Relaxed structures: Pm-3m Ba3SnO(111) on Fm-3m Cu(111)

1 cell of Ba3SnO(111) on 9 of Cu(111), with [01-1] along [10-1]; the film is strained by −1.5% and −1.5% in the plane and +1.0% along its normal. The learned potential PET-MAD placed the film on the substrate, for up to three pairs of terminations. DFT then relaxed up to 6 Å on each side of the interface, with the rest of the substrate held and the rest of the film rigid, and the same atoms of each slab alone.

The interface (12 Ba, 54 Cu, 4 O and 4 Sn atoms), relaxed in r2SCAN+rVV10:
74
Lattice="7.5718 0 0 -3.7859 6.5574 0 0 0 38.4" pbc="T T F"
Cu 1.262 0.724 7.598
Cu 3.786 0.724 7.598
Cu 6.31 0.724 7.598
Cu 0.001 2.909 7.598
Cu 2.524 2.909 7.598
Cu 5.048 2.909 7.598
Cu -1.261 5.095 7.598
Cu 1.262 5.095 7.598
Cu 3.786 5.095 7.598
Cu 0 1.452 9.626
Cu 2.524 1.452 9.626
Cu 5.048 1.452 9.626
Cu -1.262 3.638 9.626
Cu 1.262 3.638 9.626
Cu 3.786 3.638 9.626
Cu -2.524 5.824 9.626
Cu 0 5.824 9.626
Cu 2.524 5.824 9.626
Cu 0.005 0.002 11.658
Cu 2.529 0.002 11.658
Cu 5.053 0.002 11.658
Cu -1.257 2.188 11.658
Cu 1.267 2.188 11.658
Cu 3.791 2.188 11.658
Cu -2.519 4.374 11.658
Cu 0.005 4.374 11.658
Cu 2.529 4.374 11.658
Cu 1.266 0.729 13.722
Cu 3.783 0.734 13.691
Cu 6.321 0.734 13.69
Cu 0.002 2.922 13.721
Cu 2.531 2.922 13.721
Cu 5.052 2.932 13.693
Cu -1.267 5.114 13.717
Cu 1.266 5.109 13.72
Cu 3.799 5.114 13.718
Cu 5.049 1.476 15.666
Cu 0.008 1.449 15.769
Cu 2.52 1.448 15.77
Cu -1.276 3.681 15.764
Cu 1.263 3.655 15.757
Cu 3.806 3.68 15.766
Cu -0.026 5.849 15.755
Cu 2.555 5.852 15.757
Cu -2.523 5.848 15.857
Cu 5.047 0.056 17.679
Cu 3.819 2.198 17.711
Cu 6.275 2.198 17.707
Cu 1.262 2.213 17.808
Cu 0.01 4.396 17.796
Cu 2.513 4.396 17.796
Cu -0.021 0.038 17.99
Cu 2.542 0.039 17.983
Cu -2.525 4.398 17.979
Sn -2.527 5.977 20.372
Ba -0.638 2.716 20.578
Ba 3.139 2.731 20.576
Ba 1.245 6.022 20.564
O 1.247 3.84 21.999
Sn 5.031 1.663 23.583
Ba 1.253 1.691 23.741
Ba -0.673 4.952 23.682
Ba 3.132 4.961 23.704
O -2.541 6.039 25.211
Sn 1.246 3.85 26.703
Ba 3.156 0.574 26.851
Ba 6.913 0.585 26.85
Ba 5.025 3.844 26.855
O 5.033 1.668 28.326
Sn -2.53 6.042 29.752
Ba 3.155 2.736 30.198
Ba -0.669 2.772 30.173
Ba 1.279 6.075 30.201
O 1.254 3.862 30.878

The strained slab of Pm-3m Ba3SnO(111) alone (12 Ba, 4 O and 4 Sn atoms), relaxed in r2SCAN+rVV10:
20
Lattice="7.5718 0 0 -3.7859 6.5574 0 0 0 24" pbc="T T F"
Ba -0.621 2.806 6.815
Ba 3.125 2.816 6.813
Ba 1.241 6.056 6.816
Sn -2.545 6.082 6.894
O 1.246 3.895 8.145
Sn 5.035 1.707 9.654
Ba 1.25 1.697 9.997
Ba -0.666 4.995 9.998
Ba 3.154 5.001 9.993
O -2.543 6.086 11.498
Sn 1.245 3.897 12.99
Ba 3.155 0.621 13.139
Ba 6.912 0.632 13.138
Ba 5.023 3.891 13.142
O 5.032 1.715 14.613
Sn -2.531 6.089 16.039
Ba -0.67 2.819 16.46
Ba 3.153 2.783 16.485
Ba 1.277 6.122 16.488
O 1.252 3.909 17.165

The interface (12 Ba, 54 Cu, 4 O and 4 Sn atoms), relaxed in r2SCAN+rVV10:
74
Lattice="7.5718 0 0 -3.7859 6.5574 0 0 0 35.84" pbc="T T F"
Cu 1.262 0.724 6.759
Cu 3.786 0.724 6.759
Cu 6.31 0.724 6.759
Cu 0.001 2.909 6.759
Cu 2.524 2.909 6.759
Cu 5.048 2.909 6.759
Cu -1.261 5.095 6.759
Cu 1.262 5.095 6.759
Cu 3.786 5.095 6.759
Cu 0 1.452 8.786
Cu 2.524 1.452 8.786
Cu 5.048 1.452 8.786
Cu -1.262 3.638 8.786
Cu 1.262 3.638 8.786
Cu 3.786 3.638 8.786
Cu -2.524 5.824 8.786
Cu 0 5.824 8.786
Cu 2.524 5.824 8.786
Cu 0.005 0.002 10.819
Cu 2.529 0.002 10.819
Cu 5.053 0.002 10.819
Cu -1.257 2.188 10.819
Cu 1.267 2.188 10.819
Cu 3.791 2.188 10.819
Cu -2.519 4.374 10.819
Cu 0.005 4.374 10.819
Cu 2.529 4.374 10.819
Cu 1.258 0.732 12.86
Cu 3.791 0.732 12.88
Cu 6.324 0.734 12.862
Cu 0.005 2.918 12.921
Cu 2.524 2.926 12.86
Cu 5.059 2.925 12.861
Cu -1.261 5.095 12.861
Cu 1.27 5.095 12.862
Cu 3.79 5.105 12.858
Cu 2.488 1.486 14.874
Cu 5.087 1.49 14.877
Cu 3.787 3.662 14.9
Cu -2.532 5.831 14.9
Cu -0.002 5.79 14.877
Cu 2.531 5.833 14.9
Cu 0.001 1.467 14.991
Cu -1.258 3.648 14.99
Cu 1.261 3.65 14.991
Cu 2.561 0.035 16.831
Cu 5.004 0.034 16.825
Cu 3.783 2.152 16.832
Cu -0.003 0.04 16.965
Cu -2.5 4.368 16.966
Cu 2.496 4.368 16.966
Cu 1.27 2.191 17.139
Cu 6.295 2.188 17.14
Cu -0.001 4.399 17.141
O 3.775 5.12 18.482
Sn -0.016 2.939 19.61
Ba 3.775 2.925 19.675
Ba -1.9 6.229 19.672
Ba 1.863 6.22 19.659
O 3.775 0.749 21.432
Ba 1.879 1.845 22.813
Ba 5.684 1.838 22.799
Ba -0.012 5.102 22.792
Sn 3.775 5.12 22.952
O -0.016 2.941 24.46
Ba -0.016 0.771 25.995
Ba -1.901 4.024 25.986
Ba 1.873 4.024 25.985
Sn 3.77 0.754 26.218
O 3.77 5.12 27.836
Sn -0.009 2.941 29.055
Ba 3.779 2.942 29.135
Ba -1.906 6.211 29.123
Ba 1.883 6.209 29.131

The strained slab of Pm-3m Ba3SnO(111) alone (12 Ba, 4 O and 4 Sn atoms), relaxed in r2SCAN+rVV10:
20
Lattice="7.5718 0 0 -3.7859 6.5574 0 0 0 24" pbc="T T F"
O 3.517 5.365 6.822
Ba 5.413 0.01 7.033
Ba -2.058 6.327 7.614
Ba 3.501 3.218 7.838
Sn -0.116 3.028 7.939
O 3.727 0.804 9.317
Ba 5.696 1.825 10.726
Ba 0.064 5.136 10.717
Ba 1.895 1.77 10.931
Sn 3.814 5.11 11.105
O -0.021 2.95 12.502
Ba -0.021 0.779 14.037
Ba -1.906 4.032 14.028
Ba 1.868 4.033 14.026
Sn 3.765 0.763 14.26
O 3.765 5.129 15.878
Sn -0.014 2.949 17.097
Ba 3.774 2.95 17.177
Ba -1.911 6.219 17.165
Ba 1.878 6.218 17.172
